Relaxed surfaces of ZrAlF7 (P21/c)

Miller indices refer to the conventional cell with roughly a = 8.2 Å, b = 5.2 Å, c = 11.1 Å, beta = 117.7°. A slab's termination, or an adsorbate's site, needn't be the most stable one. Unless it was free, the lattice is the bulk crystal's, which may come from another functional.

A (100) slab (4 Al, 28 F and 4 Zr atoms), relaxed in r2SCAN with the first 8 atoms held:
36
Lattice="5.1993 0 0 0 10.9675 0 0 0 21.9168" pbc="T T F"
F 2.844 3.599 9.422
F 4.955 9.083 9.422
F 1.197 4.975 10.842
F 1.403 10.458 10.842
F 4.003 2.047 11.075
F 3.796 7.531 11.075
F 2.355 3.422 12.494
F 0.244 8.906 12.494
F 1.165 4.761 6.946
F 1.435 10.245 6.946
F 3.79 2.362 7.477
F 4.009 7.846 7.477
Zr 1.337 4.85 8.805
Zr 1.263 10.334 8.805
F 4.993 0.734 9.052
F 2.512 0.958 9.142
Al 3.894 2.162 9.14
F 2.806 6.218 9.052
F 0.087 6.442 9.142
Al 3.904 7.646 9.14
F 0.155 3.256 9.245
F 2.445 8.74 9.245
F 5.045 3.765 12.671
F 2.754 9.249 12.671
F 5.112 0.58 12.775
Al 1.305 4.86 12.777
F 2.687 6.063 12.775
Al 1.295 10.343 12.777
F 2.393 0.804 12.865
F 0.206 6.287 12.865
Zr 3.863 2.171 13.112
Zr 3.936 7.655 13.112
F 1.409 4.659 14.439
F 1.19 10.143 14.439
F 4.034 2.26 14.97
F 3.765 7.744 14.97

A (100) slab (4 Al, 28 F and 4 Zr atoms), relaxed in r2SCAN with the first 18 atoms held:
36
Lattice="5.1993 0 0 0 10.9675 0 0 0 21.9168" pbc="T T F"
F 1.165 4.761 5.696
F 1.435 10.245 5.696
F 3.79 2.362 6.227
F 4.009 7.846 6.227
Zr 1.337 4.85 7.555
Zr 1.263 10.334 7.555
F 4.993 0.734 7.802
F 2.806 6.218 7.802
F 2.512 0.958 7.892
Al 3.894 2.162 7.89
F 0.087 6.442 7.892
Al 3.904 7.646 7.89
F 0.155 3.256 7.995
F 2.445 8.74 7.995
F 2.844 3.599 8.172
F 4.955 9.083 8.172
F 1.197 4.975 9.592
F 1.403 10.458 9.592
F 3.971 1.932 9.651
F 3.828 7.416 9.651
F 2.455 3.425 11.11
F 0.145 8.909 11.11
F 5.125 3.635 11.28
F 2.674 9.119 11.28
Al 1.317 4.797 11.449
Al 1.283 10.281 11.449
F 5.145 0.558 11.459
F 2.654 6.041 11.459
F 2.425 0.716 11.596
F 0.175 6.2 11.596
Zr 3.873 2.115 11.74
Zr 3.926 7.598 11.74
F 1.432 4.535 13.099
F 1.168 10.019 13.099
F 3.993 2.287 13.592
F 3.806 7.77 13.592

A (100) slab with CO added as an adsorbate (4 Al, 1 C, 28 F, 1 O and 4 Zr atoms), relaxed in r2SCAN with the first 18 atoms held:
38
Lattice="5.1993 0 0 0 10.9675 0 0 0 21.9168" pbc="T T F"
F 1.165 4.761 5.696
F 1.435 10.245 5.696
F 3.79 2.362 6.227
F 4.009 7.846 6.227
Zr 1.337 4.85 7.555
Zr 1.263 10.334 7.555
F 4.993 0.734 7.802
F 2.806 6.218 7.802
F 2.512 0.958 7.892
Al 3.894 2.162 7.89
F 0.087 6.442 7.892
Al 3.904 7.646 7.89
F 0.155 3.256 7.995
F 2.445 8.74 7.995
F 2.844 3.599 8.172
F 4.955 9.083 8.172
F 1.197 4.975 9.592
F 1.403 10.458 9.592
F 3.933 1.972 9.664
F 3.844 7.46 9.657
F 2.82 3.761 11.124
F 0.344 3.247 11.207
F 0.317 8.794 11.269
F 5.029 0.425 11.353
Al 1.332 4.774 11.43
F 2.818 9.283 11.36
Al 1.317 10.351 11.427
F 2.266 0.964 11.465
F 5.04 5.893 11.54
F 2.314 6.368 11.481
Zr 3.925 7.58 11.729
Zr 3.92 2.127 11.767
F 1.424 4.598 13.088
F 1.269 10.286 13.115
F 4.036 3.052 13.405
F 3.942 7.826 13.586
C 3.787 0.476 13.843
O 3.787 10.925 14.835

A (100) slab (4 Al, 28 F and 4 Zr atoms), relaxed in r2SCAN with the first 18 atoms held:
36
Lattice="5.1993 0 0 0 10.9675 0 0 0 21.9168" pbc="T T F"
F 1.165 4.761 5.696
F 1.435 10.245 5.696
F 3.79 2.362 6.227
F 4.009 7.846 6.227
Zr 1.337 4.85 7.555
Zr 1.263 10.334 7.555
F 4.993 0.734 7.802
F 2.806 6.218 7.802
F 2.512 0.958 7.892
Al 3.894 2.162 7.89
F 0.087 6.442 7.892
Al 3.904 7.646 7.89
F 0.155 3.256 7.995
F 2.445 8.74 7.995
F 2.844 3.599 8.172
F 4.955 9.083 8.172
F 1.197 4.975 9.592
F 1.403 10.458 9.592
F 3.945 1.958 9.647
F 3.845 7.444 9.65
F 2.834 3.799 11.21
F 0.331 8.783 11.21
F 0.327 3.306 11.279
F 2.851 9.301 11.298
F 5.028 0.428 11.444
Al 1.329 4.845 11.448
Al 1.328 10.327 11.446
F 2.304 0.928 11.511
F 5.027 5.913 11.522
F 2.309 6.407 11.464
Zr 3.924 2.136 11.728
Zr 3.93 7.622 11.733
F 1.413 4.672 13.108
F 1.302 10.147 13.106
F 3.998 2.259 13.585
F 3.948 7.753 13.591
